Relaxed structures: P4/nmm LiOH(001) on F-43m InP(110)

6 cells of LiOH(001) on 3 of InP(110), with [100] along [1-1-2]; the film is strained by +2.9% and −3.0% in the plane and +0.4% along its normal. The learned potential PET-MAD placed the film on the substrate, for up to three pairs of terminations. DFT then relaxed up to 6 Å on each side of the interface, with the rest of the substrate held and the rest of the film rigid, and the same atoms of each slab alone.

The interface (60 H, 33 In, 60 Li, 60 O and 33 P atoms), relaxed in r2SCAN+rVV10:
246
Lattice="4.162 5.886 0 -8.3241 5.886 0 0 0 57.6" pbc="T T F"
P -2.083 4.235 7.297
P 2.079 4.235 7.297
P -2.083 10.121 7.297
In -4.165 5.468 7.958
In -0.003 5.468 7.958
In -4.165 11.354 7.958
In -2.078 2.93 9.517
In -6.24 8.816 9.517
In -2.078 8.816 9.517
P 0.002 1.466 9.617
P -4.16 7.352 9.617
P 0.002 7.352 9.617
P -2.08 4.383 11.651
P 2.082 4.383 11.651
In -4.16 5.865 11.711
In 0.002 5.865 11.711
P -2.08 10.269 11.651
In -4.16 11.752 11.711
P 0 1.472 13.757
In -2.081 2.943 13.757
In 2.081 2.943 13.757
P -4.162 7.357 13.757
P 0 7.357 13.757
In -2.081 8.829 13.757
In 0 0 15.838
P -6.243 4.414 15.838
P -2.081 4.415 15.838
P 2.081 4.415 15.838
In -4.162 5.886 15.838
In 0 5.886 15.838
P 0 1.472 17.919
In -2.081 2.943 17.919
In 2.081 2.943 17.919
P -4.162 7.357 17.919
P 0 7.357 17.919
In -2.081 8.829 17.919
In 0 0 20
P -6.243 4.414 20
P -2.081 4.415 20
P 2.081 4.415 20
In -4.162 5.886 20
In 0 5.886 20
P 0 1.472 22.081
In -2.081 2.943 22.081
In 2.081 2.943 22.081
P -4.162 7.357 22.081
P 0 7.357 22.081
In -2.081 8.829 22.081
In -4.16 5.867 24.137
In -0.001 5.874 24.148
P -2.081 4.385 24.187
P 2.081 4.395 24.172
In 4.156 5.885 24.154
P -2.088 10.286 24.167
P -0.001 1.486 26.249
P -4.165 7.352 26.226
P 0.006 7.359 26.242
In -2.082 2.968 26.342
In 2.087 2.954 26.297
In -2.082 8.82 26.269
In -4.161 5.489 27.926
In -0.022 5.508 27.963
In -4.155 11.419 27.979
P 2.086 4.25 28.483
P -2.082 10.089 28.469
P -2.091 4.229 28.573
H -1.852 2.041 30.297
H -2.366 6.819 30.28
H -4.773 3.651 30.438
H -5.42 8.796 30.437
H 0.65 4.329 30.46
H -6.903 5.364 30.474
O -1.769 1.763 31.213
O -2.453 6.691 31.226
O 0.353 4.662 31.311
O -7.269 5.658 31.312
O -4.575 3.718 31.376
O -5.26 8.638 31.373
Li -0.364 0.781 32.044
Li -3.494 5.198 32.007
Li 1.383 6.168 31.996
Li -0.728 3.212 32.088
Li -1.055 5.663 32.083
Li -6.261 7.148 32.114
Li -3.844 7.657 32.141
Li -4.187 10.095 32.119
Li -3.155 2.734 32.184
Li -1.427 8.121 32.152
Li 1.713 3.723 32.379
Li -5.907 4.69 32.38
O -2.106 4.231 32.934
O -0.014 7.109 32.945
O 0.632 2.202 32.997
O 2.778 5.26 32.972
O -4.832 6.194 32.997
O -2.823 9.084 33.044
H 0.544 2.081 33.946
H -2.131 4.287 33.892
H 2.803 5.388 33.924
H 0.015 7.015 33.9
H -4.746 6.229 33.953
H -2.911 9.019 33.998
H -1.861 1.675 34.484
H -4.626 3.567 34.484
H 0.224 4.553 34.484
H -7.391 5.544 34.483
H -2.51 6.559 34.483
H -5.332 8.489 34.484
O -1.839 1.641 35.444
O -4.614 3.603 35.444
O 0.242 4.584 35.444
O -7.389 5.565 35.444
O -2.533 6.546 35.444
O -5.308 8.508 35.444
Li -0.453 0.659 36.326
Li -3.228 2.621 36.326
Li -0.8 3.112 36.252
Li 1.628 3.602 36.326
Li -6.002 4.583 36.326
Li -3.574 5.074 36.252
Li -1.147 5.564 36.326
Li 1.282 6.056 36.252
Li -6.349 7.037 36.252
Li -3.921 7.526 36.326
Li -1.493 8.018 36.252
Li -4.268 9.98 36.252
O 0.588 2.132 37.134
O -2.187 4.094 37.134
O 2.669 5.075 37.134
O -4.961 6.056 37.134
O -0.106 7.037 37.134
O -2.88 8.999 37.134
H 0.588 2.132 38.098
H -2.186 4.094 38.098
H 2.669 5.075 38.098
H -4.961 6.056 38.098
H -0.105 7.037 38.098
H -2.88 8.999 38.098
H -1.838 1.641 38.584
H -4.613 3.603 38.584
H 0.243 4.584 38.584
H -7.388 5.565 38.584
H -2.532 6.546 38.584
H -5.307 8.508 38.584
O -1.839 1.641 39.548
O -4.614 3.603 39.548
O 0.242 4.584 39.548
O -7.389 5.565 39.548
O -2.533 6.546 39.548
O -5.308 8.508 39.548
Li -0.453 0.659 40.43
Li -3.228 2.621 40.43
Li -0.8 3.112 40.357
Li 1.628 3.602 40.43
Li -6.002 4.583 40.43
Li -3.574 5.074 40.357
Li -1.147 5.564 40.43
Li 1.282 6.056 40.357
Li -6.349 7.037 40.357
Li -3.921 7.526 40.43
Li -1.493 8.018 40.357
Li -4.268 9.98 40.357
O 0.588 2.132 41.239
O -2.187 4.094 41.239
O 2.669 5.075 41.239
O -4.961 6.056 41.239
O -0.106 7.037 41.239
O -2.88 8.999 41.239
H 0.588 2.132 42.203
H -2.186 4.094 42.203
H 2.669 5.075 42.203
H -4.961 6.056 42.203
H -0.105 7.037 42.203
H -2.88 8.999 42.203
H -1.838 1.641 42.688
H -4.613 3.603 42.688
H 0.243 4.584 42.688
H -7.388 5.565 42.688
H -2.532 6.546 42.688
H -5.307 8.508 42.688
O -1.839 1.641 43.653
O -4.614 3.603 43.653
O 0.242 4.584 43.653
O -7.389 5.565 43.653
O -2.533 6.546 43.653
O -5.308 8.508 43.653
Li -0.453 0.659 44.535
Li -3.228 2.621 44.535
Li -0.8 3.112 44.461
Li 1.628 3.602 44.535
Li -6.002 4.583 44.535
Li -3.574 5.074 44.461
Li -1.147 5.564 44.535
Li 1.282 6.056 44.461
Li -6.349 7.037 44.461
Li -3.921 7.526 44.535
Li -1.493 8.018 44.461
Li -4.268 9.98 44.461
O 0.588 2.132 45.343
O -2.187 4.094 45.343
O 2.669 5.075 45.343
O -4.961 6.056 45.343
O -0.106 7.037 45.343
O -2.88 8.999 45.343
H 0.579 2.125 46.303
H -2.195 4.087 46.303
H 2.66 5.068 46.303
H -4.97 6.049 46.303
H -0.114 7.03 46.303
H -2.889 8.992 46.303
H -1.851 1.631 46.789
H -4.626 3.593 46.789
H 0.23 4.574 46.789
H -7.4 5.555 46.789
H -2.545 6.536 46.789
H -5.319 8.498 46.789
O -1.839 1.639 47.749
O -4.614 3.601 47.749
O 0.242 4.582 47.749
O -7.389 5.563 47.749
O -2.533 6.544 47.749
O -5.307 8.506 47.749
Li -0.8 3.111 48.54
Li -3.575 5.073 48.54
Li 1.281 6.054 48.54
Li -6.35 7.035 48.54
Li -1.494 8.016 48.54
Li -4.269 9.978 48.54
Li -0.454 0.657 48.648
Li -3.229 2.619 48.648
Li 1.627 3.6 48.648
Li -6.004 4.581 48.648
Li -1.148 5.562 48.648
Li -3.923 7.524 48.648
O 0.588 2.129 49.437
O -2.187 4.091 49.437
O 2.669 5.072 49.437
O -4.962 6.053 49.437
O -0.106 7.034 49.437
O -2.881 8.996 49.437
H 0.586 2.123 50.393
H -2.189 4.085 50.393
H 2.667 5.066 50.393
H -4.963 6.047 50.393
H -0.108 7.028 50.393
H -2.882 8.99 50.393

The strained slab of P4/nmm LiOH(001) alone (60 H, 60 Li and 60 O atoms), relaxed in r2SCAN+rVV10:
180
Lattice="4.162 5.886 0 -8.3241 5.886 0 0 0 33.6" pbc="T T F"
H -1.847 1.613 6.799
H -4.637 3.587 6.802
H 0.227 4.564 6.802
H -7.397 5.541 6.804
H -2.546 6.524 6.805
H -5.318 8.482 6.804
O -1.849 1.621 7.755
O -4.628 3.587 7.759
O 0.23 4.567 7.759
O -7.398 5.546 7.761
O -2.545 6.529 7.762
O -5.318 8.489 7.76
Li -0.811 3.095 8.545
Li -3.587 5.058 8.548
Li 1.271 6.038 8.547
Li -6.359 7.019 8.55
Li -1.506 8.001 8.549
Li -4.279 9.961 8.548
Li -3.239 2.605 8.646
Li -0.463 0.643 8.655
Li 1.617 3.586 8.654
Li -6.014 4.568 8.662
Li -1.158 5.548 8.658
Li -3.932 7.51 8.66
O 0.578 2.115 9.446
O -2.197 4.074 9.444
O 2.659 5.058 9.446
O -0.114 7.021 9.445
O -2.891 8.982 9.45
O -4.971 6.039 9.45
H 0.562 2.107 10.406
H -2.215 4.057 10.404
H 2.645 5.046 10.406
H -4.984 6.029 10.41
H -0.124 7.017 10.405
H -2.907 8.971 10.409
H -1.845 1.64 10.893
H -4.62 3.602 10.894
H 0.235 4.585 10.893
H -7.395 5.566 10.893
H -2.538 6.545 10.893
H -5.314 8.508 10.893
O -1.835 1.647 11.853
O -4.61 3.609 11.853
O 0.246 4.59 11.853
O -7.385 5.571 11.853
O -2.529 6.552 11.853
O -5.303 8.514 11.853
Li -0.449 0.665 12.735
Li -3.223 2.627 12.735
Li -0.795 3.119 12.661
Li 1.632 3.608 12.735
Li -5.998 4.589 12.735
Li -3.57 5.081 12.661
Li -1.142 5.57 12.735
Li 1.286 6.062 12.661
Li -6.345 7.043 12.661
Li -3.917 7.532 12.735
Li -1.489 8.024 12.661
Li -4.264 9.986 12.661
O 0.592 2.138 13.543
O -2.182 4.1 13.543
O 2.673 5.081 13.543
O -4.957 6.062 13.543
O -0.102 7.043 13.543
O -2.876 9.005 13.543
H 0.593 2.138 14.507
H -2.182 4.1 14.507
H 2.674 5.081 14.507
H -4.957 6.062 14.507
H -0.101 7.043 14.507
H -2.876 9.005 14.507
H -1.834 1.647 14.993
H -4.609 3.609 14.993
H 0.247 4.59 14.993
H -7.383 5.571 14.993
H -2.528 6.552 14.993
H -5.302 8.514 14.993
O -1.835 1.647 15.957
O -4.61 3.609 15.957
O 0.246 4.59 15.957
O -7.385 5.571 15.957
O -2.529 6.552 15.957
O -5.303 8.514 15.957
Li -0.449 0.665 16.839
Li -3.223 2.627 16.839
Li -0.795 3.119 16.766
Li 1.632 3.608 16.839
Li -5.998 4.589 16.839
Li -3.57 5.081 16.766
Li -1.142 5.57 16.839
Li 1.286 6.062 16.766
Li -6.345 7.043 16.766
Li -3.917 7.532 16.839
Li -1.489 8.024 16.766
Li -4.264 9.986 16.766
O 0.592 2.138 17.648
O -2.182 4.1 17.648
O 2.673 5.081 17.648
O -4.957 6.062 17.648
O -0.102 7.043 17.648
O -2.876 9.005 17.648
H 0.593 2.138 18.612
H -2.182 4.1 18.612
H 2.674 5.081 18.612
H -4.957 6.062 18.612
H -0.101 7.043 18.612
H -2.876 9.005 18.612
H -1.834 1.647 19.097
H -4.609 3.609 19.097
H 0.247 4.59 19.097
H -7.383 5.571 19.097
H -2.528 6.552 19.097
H -5.302 8.514 19.097
O -1.835 1.647 20.061
O -4.61 3.609 20.061
O 0.246 4.59 20.061
O -7.385 5.571 20.061
O -2.529 6.552 20.061
O -5.303 8.514 20.061
Li -0.449 0.665 20.944
Li -3.223 2.627 20.944
Li -0.795 3.119 20.87
Li 1.632 3.608 20.944
Li -5.998 4.589 20.944
Li -3.57 5.081 20.87
Li -1.142 5.57 20.944
Li 1.286 6.062 20.87
Li -6.345 7.043 20.87
Li -3.917 7.532 20.944
Li -1.489 8.024 20.87
Li -4.264 9.986 20.87
O 0.592 2.138 21.752
O -2.182 4.1 21.752
O 2.673 5.081 21.752
O -4.957 6.062 21.752
O -0.102 7.043 21.752
O -2.876 9.005 21.752
H 0.584 2.131 22.712
H -2.191 4.093 22.712
H 2.665 5.074 22.712
H -4.966 6.055 22.712
H -0.11 7.036 22.712
H -2.885 8.998 22.712
H -1.847 1.637 23.198
H -4.621 3.599 23.198
H 0.234 4.58 23.198
H -7.396 5.561 23.198
H -2.54 6.542 23.198
H -5.315 8.504 23.198
O -1.835 1.645 24.158
O -4.61 3.607 24.158
O 0.246 4.588 24.158
O -7.384 5.569 24.158
O -2.529 6.55 24.158
O -5.303 8.512 24.158
Li -0.796 3.117 24.948
Li -3.571 5.079 24.948
Li 1.285 6.06 24.948
Li -6.345 7.041 24.948
Li -1.49 8.022 24.948
Li -4.264 9.984 24.948
Li -0.45 0.663 25.057
Li -3.225 2.625 25.057
Li 1.631 3.606 25.057
Li -5.999 4.587 25.057
Li -1.144 5.568 25.057
Li -3.918 7.53 25.057
O 0.592 2.135 25.846
O -2.183 4.097 25.846
O 2.673 5.078 25.846
O -4.957 6.059 25.846
O -0.102 7.04 25.846
O -2.876 9.002 25.846
H 0.59 2.129 26.801
H -2.184 4.091 26.801
H 2.671 5.072 26.801
H -4.959 6.053 26.801
H -0.103 7.034 26.801
H -2.878 8.996 26.801
